Relaxed structures: Fm-3m NbN(100) on P-6m2 WC(10-10)

4 cells of NbN(100) on 5 of WC(10-10), with [01-1] along [1-21-6]; the film is strained by +4.3% and +1.7% in the plane and −0.9% along its normal. The learned potential PET-MAD placed the film on the substrate, for up to three pairs of terminations. DFT then relaxed up to 6 Å on each side of the interface, with the rest of the substrate held and the rest of the film rigid, and the same atoms of each slab alone.

The interface (25 C, 24 N, 24 Nb and 25 W atoms), relaxed in r2SCAN+rVV10:
98
Lattice="-5.6658 2.9049 0 -2.8329 -5.8098 0 0 0 38.4" pbc="T T F"
W -5.668 -2.905 7.216
W -2.835 -2.905 7.216
W -5.668 0 7.216
W -2.835 0 7.216
W -0.002 0 7.216
C -4.253 -4.358 7.942
C -7.086 -1.453 7.942
C -4.253 -1.453 7.942
C -1.42 -1.453 7.942
C -4.253 1.452 7.942
W -2.834 -4.357 9.647
W -5.667 -1.452 9.647
W -2.834 -1.452 9.647
W -5.667 1.452 9.647
W -2.834 1.452 9.647
C -7.087 -2.905 10.503
C -4.254 -2.905 10.503
C -1.421 -2.905 10.503
C -4.254 0 10.503
C -1.421 0 10.503
W -5.666 -2.905 12.177
W -2.833 -2.905 12.177
W -5.666 0 12.177
W -2.833 0 12.177
W 0 0 12.177
C -4.249 -4.357 13.015
C -7.082 -1.452 13.015
C -4.249 -1.452 13.015
C -1.416 -1.452 13.015
C -4.249 1.452 13.015
W -2.832 -4.356 14.695
W -5.666 -1.457 14.695
W -2.833 -1.448 14.691
W -2.831 1.45 14.693
W -5.667 1.453 14.689
C -7.083 -2.909 15.55
C -4.243 -2.9 15.527
C -1.423 -2.908 15.532
C -4.249 -0.006 15.524
C -1.413 0.009 15.528
W -2.839 -5.8 17.205
W -5.662 -2.928 17.227
W -2.816 -2.873 17.217
W -5.67 -0.01 17.181
W -2.844 0 17.226
C -4.35 -1.404 17.94
C -4.157 -4.333 17.966
C -1.383 -1.431 17.971
C -4.259 1.396 17.986
C -7.129 -1.481 18.096
Nb -3.024 -4.069 19.851
Nb -5.821 -1.995 19.868
Nb -1.745 -1.081 19.949
Nb -4.287 0.494 19.877
N -7.948 -3.102 20.346
N -3.734 -1.727 20.398
N -6.561 -0.115 20.377
N -2.259 1.024 20.418
N -5.85 -2.365 22.231
N -3.004 -3.892 22.311
N -4.411 0.417 22.287
Nb -5.211 -4.501 22.417
N -1.577 -0.986 22.366
Nb -5.023 2.556 22.414
Nb -3.771 -1.839 22.482
Nb -6.491 -0.127 22.484
Nb -3.203 -3.75 24.536
Nb -5.666 -2.526 24.514
Nb -1.377 -1.126 24.534
Nb -4.569 0.611 24.524
N -7.905 -2.973 24.577
N -3.646 -1.532 24.611
N -6.586 -0.425 24.615
N -2.343 1.034 24.578
Nb -5.122 -4.612 26.699
N -2.997 -3.886 26.699
Nb -7.954 -3.16 26.699
N -5.83 -2.434 26.699
Nb -3.705 -1.707 26.699
N -1.581 -0.981 26.699
Nb -6.538 -0.255 26.699
N -4.413 0.471 26.699
N -5.113 -4.593 28.842
N -7.946 -3.14 28.842
N -3.696 -1.688 28.842
N -6.529 -0.236 28.842
Nb -2.989 -3.867 28.99
Nb -5.822 -2.415 28.99
Nb -1.573 -0.962 28.99
Nb -4.405 0.49 28.99
Nb -5.119 -4.605 30.905
Nb -7.952 -3.153 30.905
Nb -3.703 -1.701 30.905
Nb -6.535 -0.248 30.905
N -2.991 -3.879 31.165
N -5.824 -2.426 31.165
N -1.575 -0.974 31.165
N -4.408 0.478 31.165

The strained slab of Fm-3m NbN(100) alone (24 N and 24 Nb atoms), relaxed in r2SCAN+rVV10:
48
Lattice="-5.6658 2.9049 0 -2.8329 -5.8098 0 0 0 25.6" pbc="T T F"
N -4.987 -4.662 7.22
N -7.84 -3.186 7.23
N -3.575 -1.702 7.236
N -6.423 -0.334 7.246
Nb -2.959 -3.819 7.495
Nb -5.734 -2.528 7.497
Nb -1.385 -1.136 7.496
Nb -4.245 0.5 7.495
Nb -5.114 -4.538 9.487
N -2.874 -4.093 9.525
N -5.705 -2.295 9.527
Nb -3.47 -1.853 9.49
N -1.459 -0.844 9.524
Nb -6.529 -0.179 9.494
N -4.296 0.263 9.528
Nb -4.888 2.502 9.492
Nb -3.017 -3.81 11.703
N -7.786 -3.044 11.669
Nb -5.546 -2.584 11.693
N -3.539 -1.595 11.671
Nb -1.305 -1.116 11.7
N -6.451 -0.432 11.674
Nb -4.444 0.555 11.697
N -2.202 1.018 11.667
Nb -5.002 -4.669 13.84
N -2.878 -3.943 13.84
Nb -7.835 -3.216 13.84
N -5.71 -2.49 13.84
Nb -3.586 -1.764 13.84
N -1.461 -1.038 13.84
Nb -6.419 -0.312 13.84
N -4.294 0.415 13.84
N -4.993 -4.65 15.983
N -7.826 -3.197 15.983
N -3.577 -1.745 15.983
N -6.41 -0.292 15.983
Nb -2.87 -3.924 16.131
Nb -5.702 -2.472 16.131
Nb -1.453 -1.019 16.131
Nb -4.286 0.433 16.131
Nb -5 -4.662 18.046
Nb -7.832 -3.21 18.046
Nb -3.583 -1.757 18.046
Nb -6.416 -0.305 18.046
N -2.872 -3.936 18.307
N -5.705 -2.483 18.307
N -1.455 -1.031 18.307
N -4.288 0.422 18.307
